Relaxed structures: Fm-3m VH2(110) on Fm-3m SrS(100)

3 cells of VH2(110) on 2 of SrS(100), with [001] along [011]; the film is strained by +1.9% and −4.0% in the plane and +0.4% along its normal. The learned potential PET-MAD placed the film on the substrate, for up to three pairs of terminations. DFT then relaxed up to 6 Å on each side of the interface, with the rest of the substrate held and the rest of the film rigid, and the same atoms of each slab alone.

The interface (42 H, 12 S, 12 Sr and 21 V atoms), relaxed in r2SCAN+rVV10:
87
Lattice="4.2603 0 0 0 8.5205 0 0 0 40.32" pbc="T T F"
S 0.004 0.003 6.997
Sr 2.134 2.133 7.043
S 0.004 4.264 6.997
Sr 2.134 6.393 7.043
Sr 0.005 0.004 9.985
S 2.133 2.134 10
Sr 0.005 4.264 9.985
S 2.133 6.395 10
S 0 0 13.007
Sr 2.13 2.13 13.007
S 0 4.26 13.007
Sr 2.13 6.39 13.007
Sr 0 0 16.02
S 2.13 2.13 16.02
Sr 0 4.26 16.02
S 2.13 6.39 16.02
Sr 2.128 2.112 18.997
S 4.259 4.249 18.979
Sr 2.128 6.381 19.01
S 4.259 8.504 19.085
S 2.127 2.192 21.916
Sr 4.257 4.24 21.957
S 2.127 6.281 21.968
Sr 4.257 8.479 22.187
H 0.972 1.204 24.234
H 3.281 1.204 24.234
H 1.096 4.172 24.187
H 3.156 4.172 24.188
V 2.126 2.581 24.32
H 1.057 7.23 24.344
H 3.195 7.23 24.344
V 2.126 5.777 24.389
V 2.126 0.078 24.948
V 4.257 4.118 25.731
V 4.257 1.346 25.843
H 1.116 2.744 25.791
H 3.137 2.744 25.791
H 1.126 5.494 25.828
H 3.127 5.494 25.828
V 4.257 6.856 25.835
H 0.904 8.351 26.106
H 3.349 8.351 26.106
V 2.127 2.701 27.343
H 0.992 4.093 27.304
H 3.261 4.093 27.304
H 1.016 1.291 27.382
H 3.237 1.291 27.382
V 2.127 5.484 27.379
H 1.021 6.895 27.376
H 3.232 6.896 27.376
V 2.127 8.356 27.411
V 4.257 1.258 28.866
H 1.084 2.679 28.867
H 3.168 2.679 28.867
V 4.257 4.098 28.866
H 1.084 5.519 28.867
H 3.168 5.519 28.867
V 4.257 6.939 28.866
H 1.084 8.359 28.867
H 3.168 8.359 28.867
H 1.016 1.259 30.34
H 3.237 1.259 30.34
V 2.125 2.68 30.327
H 1.016 4.099 30.34
H 3.237 4.099 30.34
V 2.125 5.52 30.327
H 1.016 6.939 30.34
H 3.237 6.939 30.34
V 2.125 8.36 30.327
H 0.996 2.684 31.741
H 3.256 2.685 31.742
H 0.996 5.525 31.741
H 3.256 5.525 31.742
H 0.996 8.365 31.741
H 3.256 8.365 31.742
V 4.256 1.263 31.862
V 4.256 4.104 31.862
V 4.256 6.944 31.862
V 2.124 2.682 32.975
V 2.124 5.522 32.975
V 2.124 8.362 32.975
H 1.077 1.263 33.399
H 3.178 1.262 33.397
H 1.077 4.103 33.399
H 3.178 4.103 33.397
H 1.077 6.943 33.399
H 3.178 6.943 33.397

The strained slab of Fm-3m VH2(110) alone (42 H and 21 V atoms), relaxed in r2SCAN+rVV10:
63
Lattice="4.2603 0 0 0 8.5205 0 0 0 22.4" pbc="T T F"
H 1.063 1.181 6.592
H 3.188 1.181 6.592
H 1.063 4.022 6.591
H 3.189 4.022 6.592
H 1.062 6.862 6.589
H 3.189 6.862 6.589
V 2.126 2.602 7.023
V 2.126 5.443 7.019
V 2.126 8.281 7.019
V 4.256 1.21 8.146
V 4.257 4.051 8.146
V 4.256 6.89 8.145
H 1.02 2.631 8.305
H 3.233 2.631 8.305
H 1.022 5.471 8.304
H 3.231 5.471 8.304
H 1.021 8.311 8.304
H 3.231 8.31 8.303
H 0.999 1.217 9.704
H 3.253 1.217 9.704
V 2.127 2.638 9.709
H 0.999 4.058 9.704
H 3.254 4.058 9.704
V 2.127 5.479 9.71
H 0.999 6.898 9.704
H 3.254 6.898 9.704
V 2.127 8.319 9.709
V 4.256 1.213 11.218
H 1.084 2.633 11.218
H 3.168 2.634 11.219
V 4.256 4.053 11.218
H 1.084 5.474 11.218
H 3.168 5.474 11.219
V 4.256 6.893 11.218
H 1.084 8.314 11.218
H 3.168 8.314 11.219
H 1.016 1.214 12.692
H 3.237 1.214 12.692
V 2.125 2.634 12.678
H 1.016 4.054 12.692
H 3.237 4.054 12.692
V 2.125 5.475 12.678
H 1.016 6.894 12.692
H 3.237 6.894 12.692
V 2.125 8.315 12.678
H 0.996 2.639 14.092
H 3.256 2.64 14.093
H 0.996 5.479 14.092
H 3.256 5.48 14.093
H 0.996 8.32 14.092
H 3.256 8.32 14.093
V 4.256 1.218 14.213
V 4.256 4.059 14.213
V 4.256 6.899 14.213
V 2.124 2.637 15.326
V 2.124 5.477 15.326
V 2.124 8.317 15.326
H 3.178 1.217 15.748
H 3.178 4.057 15.748
H 3.178 6.898 15.748
H 1.076 1.218 15.75
H 1.076 4.058 15.75
H 1.076 6.898 15.75
